Relaxed structures from a DFT study of these cases:
- an O vacancy near the interface of amorphous HfO2 on amorphous InGaZnO4
- an O vacancy with added F near the interface of amorphous HfO2 on amorphous InGaZnO4

They can include metastable forms and reference structures, such as a clean host or a free molecule. Learned potentials proposed many of the starting structures, and made any amorphous part.

A periodic cell (FGa20Hf40In20O160Zn20, charge -1), relaxed in r2SCAN:
261
Lattice="11 0 0 0 11 0 0 0 26.3517" pbc="T T T"
O 7.964 1.006 0.082
O 6.109 8.398 0.117
In 1.775 9.294 0.248
O 5.216 0.106 0.528
O 4.424 5.731 0.468
Ga 0.922 4.329 0.721
O 3.489 8.259 0.715
In 9.601 2.167 0.886
O 10.445 5.596 0.933
Zn 5.281 2.042 1.032
O 0.247 7.959 1.129
Zn 7.014 7.466 1.592
O 7.67 9.76 1.565
O 7.225 5.403 1.671
In 1.919 1.036 1.915
In 4.887 9.565 1.854
In 9.741 9.559 1.856
O 0.783 10.287 1.856
O 0.775 2.834 1.989
O 1.89 5.354 2.001
Zn 7.319 0.6 2.065
O 3.689 2.152 2.22
Ga 9.03 5.502 2.244
In 3.666 6.608 2.25
O 8.819 7.441 2.319
O 6.663 2.419 2.395
Ga 0.671 6.747 2.473
O 9.305 0.85 2.639
O 9.253 3.657 2.649
O 5.41 7.74 2.798
Zn 2.982 3.769 2.917
Zn 6.218 4.222 2.895
O 3.229 10.432 2.86
O 1.992 7.816 3.149
O 5.876 10.863 3.403
O 4.535 4.884 3.479
Ga 1.623 9.611 3.58
Zn 4.255 0.928 3.729
O 10.486 5.923 3.665
In 0.127 3.839 3.795
Zn 8.16 2.467 3.869
O 10.361 9.297 3.928
O 1.235 0.645 4.091
O 7.674 6.001 4.543
In 9.144 7.61 4.514
In 10.197 0.391 4.579
O 2.013 4.009 4.596
In 5.818 7.213 4.778
O 3.699 6.847 4.942
Ga 6.854 10.398 4.859
O 6.774 3.293 5.042
O 7.32 8.674 5.005
O 8.17 0.711 5.226
O 10.188 2.655 5.195
O 3.738 1.746 5.388
O 2.065 9.455 5.437
In 3.659 4.835 5.561
Ga 7.261 4.829 5.903
In 2.012 0.657 6.085
Zn 5.415 2.199 6.064
Ga 3.002 8.032 6.117
O 5.96 0.115 6.325
O 5.638 5.628 6.333
O 9.918 7.538 6.47
O 10.956 10.759 6.473
O 4.75 8.51 6.714
Zn 0.392 8.815 6.761
Ga 10.606 3.083 6.944
Ga 7.702 1.014 7.086
O 0.053 4.796 7.422
O 8.319 4.921 7.409
O 1.817 7.445 7.375
Ga 4.852 10.184 7.479
O 0.978 1.955 7.589
O 3.262 4.521 7.573
Ga 9.741 6.127 7.588
O 6.428 2.287 7.704
Zn 5.531 6.996 7.733
O 3.113 10.76 7.707
O 9.157 2.198 7.753
O 8.416 10.603 8.029
Zn 1.719 5.636 8.09
In 10.363 0.399 8.393
O 7.165 7.311 8.683
O 0.562 9.553 8.806
In 7.763 3.491 8.936
O 5.707 10.472 9.056
Zn 1.966 2.32 9.172
O 4.461 6.479 9.246
Ga 4.157 4.569 9.266
O 10.207 6.712 9.321
In 7.507 9.238 9.271
Ga 2.33 10.042 9.257
Zn 5.435 1.447 9.473
O 3.875 2.728 9.58
O 6.048 4.509 10.016
O 3.597 8.948 9.993
O 2.35 5.439 10.093
Ga 10.84 8.378 10.059
O 2.091 0.516 10.276
O 10.078 0.934 10.336
O 7.133 1.982 10.274
In 6.265 6.634 10.546
Ga 3.098 7.183 10.533
O 8.977 4 10.593
O 9.214 9.062 10.588
Ga 9.551 5.735 10.767
O 1.274 2.834 10.925
O 1.343 7.945 11.034
O 6.397 8.783 11.07
Ga 4.865 9.9 11.1
O 4.949 0.733 11.313
In 8.345 0.722 11.36
Zn 0.598 0.625 11.551
In 3.284 1.906 11.622
Ga 1.612 4.488 11.63
O 8.109 6.486 11.605
Zn 6.704 3.361 11.707
O 10.927 5.312 11.895
O 4.481 6.786 11.87
O 3.362 3.979 12.205
In 9.83 3.284 12.49
In 8.517 8.487 12.55
O 0.185 9.929 12.501
O 4.172 9.485 12.782
O 7.872 2.211 12.871
Ga 4.369 5.288 12.899
Ga 0.999 8.331 12.932
O 7.827 10.502 12.898
O 10.638 1.5 13.073
O 6.097 4.558 13.146
O 2.459 1.092 13.339
O 1.954 6.697 13.355
O 10.309 7.536 13.391
Zn 5.475 8.336 13.476
O 0.923 3.903 13.587
Zn 7.627 5.817 13.68
O 7.155 7.642 13.854
Zn 10.254 10.7 13.945
O 9.184 4.668 13.954
Hf 0.123 5.77 14.121
Zn 3.176 10.41 14.115
Hf 7.231 0.926 14.508
Hf 1.217 2.129 14.565
O 4.178 5.51 14.733
O 1.811 8.894 14.668
O 5.437 2.16 14.787
Hf 2.955 7.215 15.209
O 8.804 10.802 15.242
Hf 5.499 4.104 15.349
O 4.719 8.226 15.304
O 0.505 0.312 15.489
O 10.519 2.687 15.631
O 1.548 5.823 15.688
O 5.982 10.789 15.689
O 8.031 2.255 15.79
O 7.104 5.114 15.932
O 10.091 5.88 15.921
O 2.482 2.657 15.983
O 3.196 10.805 16.02
Hf 9.09 4.116 16.113
Hf 9.742 1.041 16.513
Hf 4.529 1.242 16.488
Hf 1.35 9.774 16.728
Hf 5.917 8.966 16.754
O 7.652 8.043 16.869
O 4.749 3.543 17.046
O 2.497 7.926 17.087
O 10.852 8.212 17.096
Hf 0.546 6.302 17.38
O 0.159 4.136 17.586
O 5.241 7.312 17.829
O 10.551 10.594 17.763
Hf 2.104 3.369 17.858
O 5.934 1.324 17.981
O 8.588 4.609 17.957
Hf 7.019 6.103 17.959
Hf 9.15 8.743 18.126
O 3.467 1.731 18.2
O 9.41 1.934 18.285
O 2.126 5.456 18.423
O 2.251 10.165 18.421
O 5.161 9.799 18.502
O 8.05 10.405 18.455
O 1.12 2.061 18.996
Hf 3.627 8.374 18.967
Hf 5.256 2.987 19.092
O 6.069 4.849 19.056
O 8.249 7.159 19.191
Hf 10.016 3.685 19.273
O 10.636 6.039 19.317
Hf 9.833 0.369 19.639
F 3.321 3.79 19.553
Hf 6.44 0.177 19.703
O 1.718 7.804 19.729
Hf 2.66 0.699 19.751
O 10.093 9.064 19.93
O 6.997 2.249 20.059
Hf 1.481 5.823 20.331
O 4.662 1.209 20.403
O 4.303 7.277 20.543
O 8.737 4.609 20.601
O 3.192 9.804 20.629
O 0.678 0.123 20.695
O 9.878 2.105 20.735
O 0.552 4.063 20.745
O 8.239 0.053 20.868
Hf 9.307 6.526 20.934
O 5.143 3.718 21.124
Hf 0.849 9.082 21.068
O 2.472 2.014 21.446
O 6.073 9.851 21.453
Hf 7.285 3.514 21.593
O 0.214 7.008 21.725
Hf 0.552 2.226 21.798
Hf 4.676 5.723 21.833
O 8.033 7.812 21.844
O 2.556 5.827 22.042
O 6.65 5.4 22.197
Hf 4.264 9.241 22.298
Hf 4.264 2.252 22.389
Hf 8.003 9.738 22.365
O 2.17 8.634 22.626
O 10.166 9.513 22.591
O 4.137 0.176 22.897
O 9.093 5.746 22.934
O 6.248 2.28 22.97
O 8.651 3.014 23.142
O 5.091 7.387 23.114
O 4.149 4.245 23.292
O 0.727 0.779 23.457
O 0.446 3.334 23.504
Hf 1.569 6.922 23.466
Hf 7.372 6.746 23.59
O 8.623 0.15 23.977
O 7.344 8.763 24.115
Hf 9.761 4.343 24.267
O 3.365 2.062 24.372
Hf 10.496 10.405 24.362
Hf 7.476 1.918 24.537
O 6.207 0.258 24.634
O 0.157 5.98 24.634
O 4.005 9.248 24.577
O 2.999 6.33 24.726
O 5.954 5.835 24.877
O 0.67 8.604 24.896
Hf 4.206 0.211 24.952
Hf 1.274 2.038 24.999
Hf 4.063 4.327 25.262
O 8.514 6.34 25.342
Hf 4.625 7.397 25.358
O 8.352 3.527 25.605
O 5.637 3.105 25.807
Hf 7.35 9.989 25.817
O 10.86 0.808 25.917
O 10.823 3.346 25.909
Hf 10.207 7.238 25.875
O 9.369 9.248 25.913
O 2.331 3.654 26.056
O 2.431 0.35 26.152
Zn 6.962 4.786 26.201

A periodic cell (FGa20Hf40In20O160Zn20, charge -1), relaxed in r2SCAN:
261
Lattice="11 0 0 0 11 0 0 0 26.3517" pbc="T T T"
O 7.89 1.099 0.06
O 6.055 8.453 0.118
In 1.733 9.365 0.228
O 5.199 0.143 0.498
O 4.372 5.756 0.473
Ga 0.865 4.389 0.716
O 3.427 8.312 0.719
In 9.55 2.2 0.884
O 10.393 5.66 0.923
Zn 5.238 2.085 1.002
O 0.2 8.018 1.129
Zn 6.973 7.522 1.583
O 7.635 9.824 1.553
O 7.187 5.457 1.676
In 4.848 9.604 1.83
In 1.885 1.085 1.911
In 9.701 9.601 1.861
O 0.749 10.338 1.86
O 0.742 2.878 1.981
O 1.837 5.397 2.009
Zn 7.267 0.648 2.056
O 3.662 2.194 2.211
Ga 8.991 5.553 2.247
In 3.625 6.646 2.235
O 8.772 7.491 2.323
O 6.621 2.466 2.369
Ga 0.631 6.804 2.466
O 9.224 3.707 2.643
O 9.255 0.917 2.663
O 5.365 7.781 2.799
O 3.206 10.481 2.85
Zn 2.943 3.821 2.885
Zn 6.182 4.257 2.868
O 1.961 7.854 3.154
O 5.849 10.9 3.4
O 4.512 4.902 3.477
Ga 1.615 9.651 3.576
Zn 4.232 0.977 3.72
O 10.454 5.969 3.662
Zn 8.147 2.483 3.839
In 0.098 3.881 3.791
O 10.318 9.33 3.932
O 1.224 0.653 4.108
O 7.66 6.003 4.534
In 9.117 7.635 4.523
In 10.19 0.411 4.599
O 1.989 4.013 4.585
In 5.786 7.197 4.761
Ga 6.837 10.398 4.834
O 3.664 6.823 4.944
O 7.285 8.67 5.003
O 6.786 3.267 5.053
O 8.17 0.683 5.24
O 10.184 2.668 5.194
O 3.736 1.761 5.407
O 2.059 9.454 5.44
In 3.65 4.803 5.552
Ga 7.264 4.819 5.888
In 2.02 0.642 6.097
Zn 5.435 2.17 6.068
Ga 2.984 8.017 6.113
O 5.959 0.096 6.318
O 5.634 5.605 6.317
O 9.907 7.538 6.48
O 10.957 10.762 6.502
O 4.747 8.468 6.703
Zn 0.382 8.819 6.771
Ga 10.617 3.073 6.943
Ga 7.731 0.974 7.088
O 0.068 4.785 7.419
O 8.338 4.891 7.39
O 1.815 7.44 7.395
Ga 4.87 10.141 7.46
O 0.988 1.944 7.601
O 3.272 4.485 7.572
Ga 9.749 6.111 7.583
O 6.456 2.237 7.713
Zn 5.543 6.964 7.725
O 3.135 10.722 7.709
O 9.185 2.169 7.766
Zn 1.74 5.615 8.085
O 8.454 10.591 8.07
In 10.391 0.402 8.447
O 7.193 7.251 8.672
O 0.581 9.537 8.832
In 7.781 3.458 8.925
O 5.748 10.395 9.026
Zn 2.009 2.279 9.16
O 4.494 6.431 9.242
In 7.549 9.174 9.246
Ga 4.191 4.516 9.255
O 10.24 6.678 9.323
Ga 2.37 9.981 9.253
Zn 5.491 1.365 9.438
O 3.923 2.653 9.542
O 6.081 4.458 9.991
O 3.632 8.893 10.011
O 2.394 5.368 10.093
Ga 10.879 8.334 10.068
O 2.125 0.456 10.272
O 7.162 1.939 10.284
O 10.074 0.921 10.419
In 6.315 6.572 10.548
Ga 3.143 7.116 10.531
O 9.032 3.944 10.557
O 9.253 9.032 10.599
Ga 9.62 5.672 10.764
O 1.315 2.746 10.933
O 1.384 7.88 11.04
O 6.476 8.738 11.069
Ga 4.915 9.801 11.127
O 5.036 0.632 11.295
In 8.291 0.603 11.364
Zn 0.635 0.557 11.558
In 3.371 1.809 11.559
Ga 1.697 4.395 11.63
O 8.169 6.408 11.597
Zn 6.745 3.285 11.715
O 10.995 5.202 11.877
O 4.527 6.708 11.854
O 3.479 3.881 12.135
In 9.883 3.166 12.401
In 8.561 8.411 12.547
O 0.263 9.887 12.535
O 4.256 9.372 12.813
O 7.933 2.118 12.878
Ga 4.446 5.2 12.874
Ga 1.054 8.269 12.939
O 7.971 10.444 13.007
O 6.165 4.487 13.121
O 10.773 1.486 13.18
O 2.624 0.938 13.286
O 10.372 7.451 13.335
O 2.001 6.642 13.388
O 1.138 3.852 13.55
Zn 5.531 8.234 13.563
Zn 7.748 5.718 13.696
O 7.217 7.552 13.835
O 9.367 4.526 13.935
Zn 10.347 10.642 13.99
Hf 0.184 5.676 14.084
Zn 3.269 10.276 14.162
Hf 1.433 2.065 14.434
Hf 7.416 0.896 14.61
O 4.233 5.477 14.699
O 1.856 8.81 14.708
O 5.653 2.21 15.054
Hf 2.961 7.096 15.254
Hf 5.624 4.187 15.404
O 4.711 8.149 15.374
O 8.983 10.817 15.354
O 0.69 0.238 15.507
O 8.428 2.281 15.706
O 7.314 5.128 15.654
O 1.577 5.627 15.72
O 6.096 10.777 15.725
O 2.891 2.568 15.792
O 10.117 5.959 15.849
O 0.105 2.701 15.897
O 3.357 10.683 16.059
Hf 9.14 4.189 16.176
Hf 4.524 1.22 16.518
Hf 10.006 1.089 16.564
Hf 1.342 9.662 16.749
Hf 5.852 8.998 16.821
O 7.548 8.042 16.917
O 2.381 7.766 17.117
O 10.798 8.21 17.108
O 5.343 4.242 17.329
Hf 1.712 3.25 17.429
Hf 0.517 6.307 17.36
O 10.781 4.258 17.57
O 10.517 10.553 17.817
O 5.861 1.436 18.019
O 8.293 4.563 17.964
O 5.153 7.368 17.976
Hf 9.066 8.731 18.142
O 3.457 2.225 18.23
Hf 6.794 6.047 18.172
O 9.341 1.946 18.275
O 1.937 5.022 18.358
O 2.301 10.2 18.367
O 7.985 10.383 18.546
O 5.13 9.88 18.568
O 1.005 1.909 18.656
Hf 5.228 3.162 19.14
Hf 3.626 8.404 19.122
O 8.162 7.151 19.193
Hf 9.86 3.766 19.315
O 10.642 6.11 19.298
Hf 9.727 0.412 19.626
Hf 2.585 0.795 19.685
O 6.045 5.138 19.724
F 3.546 5.988 19.716
Hf 6.351 0.246 19.758
O 1.715 7.815 19.752
O 10.011 8.907 19.989
O 6.872 2.453 20.144
Hf 1.498 5.781 20.289
O 4.575 1.256 20.354
O 0.554 0.159 20.624
O 8.729 4.778 20.601
O 9.776 2.181 20.72
O 0.506 4.036 20.69
O 3.001 9.947 20.672
O 4.288 3.791 20.839
O 4.479 7.826 20.84
O 8.175 0.162 20.895
Hf 9.305 6.732 20.927
Hf 0.835 9.133 21.073
O 2.308 2.004 21.366
O 6.026 10.041 21.522
Hf 4.604 5.765 21.578
Hf 7.407 3.652 21.668
O 0.198 7.032 21.743
Hf 0.425 2.267 21.845
O 7.91 7.876 21.846
O 2.533 5.937 22.039
Hf 4.128 2.354 22.343
O 6.472 5.319 22.291
Hf 4.207 9.292 22.328
Hf 7.927 9.817 22.388
O 10.104 9.574 22.593
O 2.106 8.704 22.656
O 4.042 0.291 22.889
O 6.148 2.455 22.881
O 8.957 5.768 22.898
O 8.656 3.014 23.153
O 4.141 4.334 23.226
O 5.084 7.476 23.22
O 0.638 0.852 23.463
O 0.387 3.427 23.506
Hf 1.522 6.973 23.457
Hf 7.229 6.8 23.581
O 8.545 0.21 23.991
O 7.307 8.83 24.132
O 3.253 2.181 24.326
Hf 9.684 4.453 24.288
Hf 10.415 10.464 24.372
Hf 7.343 2.019 24.522
O 6.134 0.346 24.587
O 0.078 6.055 24.62
O 3.931 9.344 24.603
O 2.935 6.372 24.741
Hf 4.133 0.311 24.915
O 5.88 5.865 24.912
O 0.602 8.676 24.904
Hf 1.199 2.121 25.006
Hf 4.008 4.391 25.188
O 8.454 6.414 25.313
Hf 4.56 7.451 25.35
O 8.249 3.626 25.559
O 5.569 3.105 25.739
Hf 7.276 10.072 25.804
O 10.802 0.863 25.93
O 10.734 3.409 25.917
Hf 10.14 7.316 25.873
O 9.306 9.318 25.922
O 2.258 3.737 26.028
O 2.38 0.446 26.147
Zn 6.885 4.855 26.219

A periodic cell (FGa20Hf40In20O160Zn20, charge +1), relaxed in r2SCAN:
261
Lattice="11 0 0 0 11 0 0 0 26.3517" pbc="T T T"
O 7.834 1.08 0.033
O 6.038 8.417 0.096
In 1.694 9.324 0.299
O 4.341 5.718 0.44
O 5.144 0.102 0.482
Ga 0.847 4.368 0.722
O 3.421 8.283 0.711
In 9.479 2.198 0.887
O 10.348 5.627 0.921
Zn 5.221 2.067 0.985
O 0.167 7.997 1.137
O 7.593 9.815 1.528
Zn 6.954 7.503 1.583
O 7.157 5.434 1.673
In 1.86 1.067 1.948
In 4.835 9.585 1.857
In 9.661 9.601 1.881
O 0.71 10.326 1.882
O 0.751 2.877 1.993
O 1.818 5.396 1.987
Zn 7.244 0.628 2.07
O 3.649 2.171 2.197
In 3.615 6.611 2.246
O 6.615 2.451 2.33
Ga 8.957 5.535 2.268
O 8.757 7.484 2.297
Ga 0.618 6.791 2.478
O 9.236 0.882 2.645
O 9.205 3.683 2.649
O 5.351 7.756 2.788
Zn 2.922 3.785 2.9
Zn 6.168 4.227 2.895
O 3.184 10.461 2.85
O 1.952 7.849 3.137
O 5.832 10.886 3.407
O 4.484 4.891 3.462
Ga 1.595 9.634 3.599
Zn 4.217 0.965 3.72
O 10.431 5.958 3.659
In 0.084 3.873 3.798
Zn 8.132 2.467 3.851
O 10.302 9.323 3.941
O 1.215 0.645 4.113
O 7.659 6.005 4.513
In 9.11 7.63 4.531
In 10.181 0.409 4.607
O 1.976 4.024 4.59
In 5.78 7.208 4.765
Ga 6.827 10.404 4.85
O 3.66 6.832 4.94
O 6.753 3.291 5.015
O 7.28 8.675 4.991
O 8.157 0.704 5.23
O 10.184 2.658 5.2
O 3.728 1.763 5.397
O 2.05 9.446 5.452
In 3.639 4.815 5.556
Ga 7.261 4.826 5.876
In 2.019 0.644 6.105
Zn 5.419 2.18 6.072
Ga 2.99 8.017 6.13
O 5.963 0.106 6.335
O 5.636 5.618 6.311
O 9.911 7.543 6.484
O 10.957 10.766 6.502
O 4.754 8.473 6.709
Zn 0.387 8.82 6.776
Ga 10.632 3.074 6.945
Ga 7.733 0.996 7.089
O 0.074 4.786 7.43
O 8.338 4.906 7.375
O 1.821 7.441 7.41
Ga 4.876 10.144 7.474
O 1 1.947 7.613
O 3.282 4.501 7.582
Ga 9.76 6.115 7.583
O 6.461 2.269 7.697
Zn 5.558 6.969 7.728
O 3.144 10.733 7.708
O 9.192 2.184 7.766
Zn 1.744 5.618 8.095
O 8.456 10.614 8.071
In 10.402 0.409 8.443
O 7.207 7.268 8.678
O 0.601 9.549 8.834
In 7.8 3.482 8.91
O 5.749 10.406 9.048
Zn 2.024 2.285 9.173
In 7.57 9.191 9.246
Ga 4.202 4.533 9.263
O 4.519 6.44 9.257
O 10.261 6.679 9.328
Ga 2.383 10 9.255
Zn 5.505 1.39 9.44
O 3.941 2.675 9.553
O 6.105 4.478 10.019
O 3.646 8.901 10.001
O 2.416 5.386 10.118
Ga 10.908 8.337 10.061
O 2.164 0.471 10.285
O 7.183 1.962 10.258
O 10.113 0.945 10.41
In 6.342 6.595 10.548
Ga 3.166 7.135 10.537
O 9.007 3.975 10.594
O 9.286 9.046 10.589
Ga 9.641 5.693 10.777
O 1.353 2.759 10.961
O 1.399 7.885 11.064
O 6.507 8.766 11.086
Ga 4.936 9.832 11.09
O 5.075 0.658 11.314
In 8.319 0.652 11.333
Zn 0.663 0.592 11.558
In 3.407 1.834 11.568
Ga 1.723 4.412 11.649
O 8.195 6.438 11.62
Zn 6.808 3.358 11.682
O 0.005 5.206 11.907
O 4.563 6.735 11.876
O 3.51 3.904 12.168
In 9.891 3.222 12.431
In 8.587 8.443 12.525
O 0.305 9.927 12.559
O 4.253 9.384 12.774
O 7.941 2.163 12.87
Ga 4.493 5.219 12.878
Ga 1.067 8.294 12.947
O 8.089 10.499 12.998
O 10.766 1.527 13.186
O 6.241 4.543 13.154
O 2.632 0.987 13.3
O 2.033 6.659 13.431
O 10.397 7.469 13.362
Zn 5.546 8.252 13.499
O 1.161 3.895 13.589
Zn 7.822 5.811 13.717
O 7.247 7.627 13.855
Zn 10.265 10.683 13.929
O 9.39 4.584 13.995
Hf 0.239 5.717 14.127
Zn 3.253 10.288 14.094
Hf 1.417 2.089 14.439
Hf 7.428 0.943 14.578
O 4.3 5.482 14.718
O 1.874 8.815 14.725
O 5.658 2.222 14.994
Hf 5.739 4.205 15.33
Hf 3.019 7.102 15.259
O 4.757 8.172 15.357
O 8.958 10.839 15.369
O 0.674 0.289 15.5
O 8.411 2.334 15.701
O 6.087 10.779 15.658
O 2.884 2.584 15.796
O 7.375 5.259 15.765
O 1.677 5.636 15.817
O 0.065 2.765 15.899
O 10.229 5.987 15.922
O 3.338 10.701 16.002
Hf 9.29 4.202 16.19
Hf 4.515 1.213 16.419
Hf 9.994 1.113 16.54
Hf 1.356 9.715 16.686
Hf 5.905 9.016 16.765
O 7.598 7.988 16.852
O 2.486 7.841 17.136
O 10.876 8.237 17.122
O 5.416 4.216 17.256
Hf 1.835 3.376 17.445
Hf 0.65 6.373 17.475
O 10.946 4.304 17.628
O 10.51 10.579 17.794
O 5.918 1.363 17.925
Hf 6.978 6.123 17.85
O 5.259 7.319 17.945
O 8.428 4.56 17.966
Hf 9.115 8.74 18.098
O 3.537 2.228 18.18
O 9.393 1.944 18.282
O 2.285 10.261 18.33
O 2.134 5.161 18.479
O 5.12 9.88 18.491
O 7.944 10.343 18.507
O 1.098 2.043 18.688
Hf 5.381 3.022 18.943
Hf 3.598 8.467 19.004
O 8.252 7.118 19.096
Hf 9.938 3.736 19.32
O 10.685 6.064 19.352
Hf 9.736 0.376 19.626
Hf 2.577 0.853 19.64
O 6.469 4.899 19.596
Hf 6.387 0.175 19.744
O 1.729 7.738 19.694
O 10.011 8.959 19.939
O 5.081 4.849 20.033
O 6.903 2.339 20.125
O 4.566 1.439 20.365
Hf 1.498 5.693 20.427
O 0.582 0.142 20.577
O 8.792 4.718 20.621
O 3.068 9.934 20.576
O 9.782 2.123 20.732
F 3.106 4.37 20.727
O 4.276 7.606 20.692
O 0.453 4.013 20.788
O 8.158 0.093 20.871
Hf 9.303 6.677 20.91
Hf 0.846 9.093 20.991
O 2.304 1.966 21.389
O 5.967 9.964 21.417
Hf 7.418 3.613 21.629
Hf 4.493 5.836 21.835
O 0.157 7.085 21.76
O 7.89 7.829 21.803
Hf 0.408 2.213 21.882
O 2.472 6.155 22.155
O 6.446 5.277 22.25
Hf 4.158 9.238 22.254
Hf 4.087 2.178 22.404
Hf 7.929 9.762 22.381
O 2.052 8.81 22.618
O 10.037 9.563 22.585
O 6.107 2.428 22.811
O 4.029 0.209 22.877
O 8.946 5.743 22.897
O 4.069 4.208 23.145
O 5.042 7.439 23.126
O 8.612 2.993 23.154
O 0.616 0.807 23.476
O 0.351 3.373 23.538
Hf 7.236 6.753 23.553
Hf 1.426 7.113 23.555
O 8.488 0.169 23.988
O 7.248 8.784 24.094
O 3.23 2.068 24.333
Hf 9.664 4.413 24.302
Hf 10.367 10.438 24.381
Hf 7.281 2.002 24.518
O 6.073 0.329 24.571
O 0.018 6.056 24.634
O 3.904 9.266 24.551
O 2.894 6.379 24.728
O 5.821 5.832 24.847
O 0.574 8.669 24.929
Hf 4.083 0.211 24.959
Hf 1.157 2.066 25.039
Hf 3.969 4.368 25.174
O 8.389 6.372 25.313
Hf 4.533 7.425 25.371
O 8.213 3.597 25.56
O 5.523 3.089 25.7
Hf 7.243 10.051 25.787
O 10.738 0.836 25.926
O 10.708 3.381 25.937
Hf 10.069 7.278 25.916
O 9.258 9.28 25.905
O 2.236 3.708 26.002
O 2.333 0.392 26.163
Zn 6.859 4.867 26.205
